Relaxed structures from a DFT study of the aqueous cleavage of the Si-O bond of Si(OH)3-OSi(OH)3 (a cluster model of SiO2) by HF2⁻ with NH4⁺; 3 further explicit waters, its parts already together

They can include metastable forms and fragments. Learned potentials proposed many of the starting structures.

The reactants' complex (2 F, 17 H, 1 N, 10 O and 2 Si atoms, singlet), relaxed in B3LYP-D4 in a continuum of water:
32
pbc="F F F"
O -0.072 1.347 -2.345
Si 1.367 0.826 -1.79
O 1.697 -0.662 -2.367
O 2.593 1.815 -2.245
O 1.347 0.865 -0.164
Si 1.717 0.241 1.285
O 2.288 -1.28 1.172
O 2.88 1.216 1.888
O 0.4 0.32 2.26
F -1.156 -1.834 2.06
F 0.356 -3.121 0.927
N -2.281 -0.841 -0.346
O -0.212 -2.409 -1.614
O -1.965 1.976 -0.558
O -1.154 2.594 1.934
H -0.758 1.652 -1.695
H 1.026 -1.365 -2.165
H 2.758 1.946 -3.191
H 1.655 -2.025 1.049
H 3.212 1.046 2.782
H -0.227 -0.443 2.265
H -2.042 -1.125 0.621
H -2.205 0.196 -0.442
H -0.427 -2.518 1.514
H -3.237 -1.137 -0.565
H -1.613 -1.321 -0.983
H 0.03 -2.796 -0.741
H -0.441 -3.158 -2.185
H -2.711 2.537 -0.822
H -1.68 2.29 0.343
H -0.558 3.357 1.995
H -0.586 1.811 2.124

The products' complex (2 F, 17 H, 1 N, 10 O and 2 Si atoms, singlet), relaxed in B3LYP-D4 in a continuum of water:
32
pbc="F F F"
O -1.241 -1.34 -2.632
Si 0.097 -0.46 -2.33
O 1.043 -0.372 -3.653
O 1.031 -1.177 -1.184
O -0.282 1.071 -1.87
Si 2.327 1.993 0.429
O 1.504 2.622 1.669
O 2.428 0.37 0.535
O 1.851 2.49 -1.043
F 3.817 2.583 0.591
F -0.663 1.481 2.292
N 0.645 -0.819 2.539
O -2.007 1.204 0.149
O -2.689 -1.378 -0.323
O -0.422 -2.597 0.58
H -1.893 -1.427 -1.892
H 0.768 0.184 -4.397
H 0.564 -1.784 -0.546
H 0.622 2.202 1.933
H 1.993 -0.201 -0.151
H 1.037 2.068 -1.418
H -2.598 -0.426 -0.058
H 0.8 -1.152 3.495
H 0.209 -1.565 1.962
H 1.54 -0.559 2.098
H 0.036 0.044 2.534
H -1.505 1.343 1.012
H -2.672 1.908 0.102
H -3.621 -1.615 -0.205
H -0.952 1.181 -1.132
H -0.431 -3.566 0.567
H -1.337 -2.305 0.342

An intermediate (2 F, 17 H, 1 N, 10 O and 2 Si atoms, singlet), relaxed in B3LYP-D4 in a continuum of water:
32
pbc="F F F"
O 0.357 -1.447 -2.623
Si 0.334 0.069 -1.983
O 1.828 0.733 -1.948
O -0.47 1.03 -3.054
O -0.287 0.028 -0.504
Si -1.65 0.073 0.523
O -0.609 0.167 1.875
O -2.158 -1.446 -0.012
O -2.178 1.522 -0.165
F -3.013 0.115 1.617
F 2.949 0.618 0.406
N 1.591 -1.6 1.329
O -0.06 -3.108 -0.502
O 1.291 1.955 1.502
O -0.13 3.366 -0.163
H -0.905 -2.639 -0.281
H 2.313 0.689 -1.083
H -1.314 0.704 -3.397
H -1.069 0.206 2.727
H -2.957 -1.77 0.43
H -2.988 1.871 0.236
H 2.068 1.388 1.005
H 2.231 -0.904 0.892
H 2.089 -2.135 2.046
H 1.185 -2.245 0.624
H 0.809 -1.067 1.752
H -0.269 -4.053 -0.534
H 0.261 -2.175 -1.964
H 0.58 1.282 1.742
H 0.836 2.562 0.822
H 0.243 3.455 -1.053
H -0.905 2.756 -0.26

An intermediate (2 F, 17 H, 1 N, 10 O and 2 Si atoms, singlet), relaxed in B3LYP-D4 in a continuum of water:
32
pbc="F F F"
O 0.227 -2.139 -1.698
Si 0.597 -0.547 -1.695
O 2.169 -0.362 -1.38
O 0.202 0.17 -3.094
O -0.282 0.18 -0.453
Si -2.089 0.067 0.058
O -1.51 -0.355 1.566
O -2.252 -1.092 -1.125
O -2.202 1.682 -0.352
F -3.714 -0.031 0.54
F 2.894 -1.355 0.821
N 0.606 -2.244 1.787
O -1.046 2.504 -2.715
O 2.984 0.91 2.065
O 0.853 1.961 0.874
H -0.735 -2.281 -1.609
H 2.516 -0.771 -0.521
H -0.231 1.068 -3.032
H -2.198 -0.504 2.232
H -3.143 -1.459 -1.22
H -3.074 2.073 -0.193
H 2.996 0.005 1.641
H 0.308 -3.053 1.232
H -0.131 -1.508 1.732
H 1.535 -1.886 1.416
H 0.715 -2.541 2.762
H -0.431 3.234 -2.545
H -1.467 2.31 -1.843
H 2.849 0.754 3.011
H 1.166 2.678 0.301
H 0.226 0.93 0.096
H 1.665 1.605 1.342
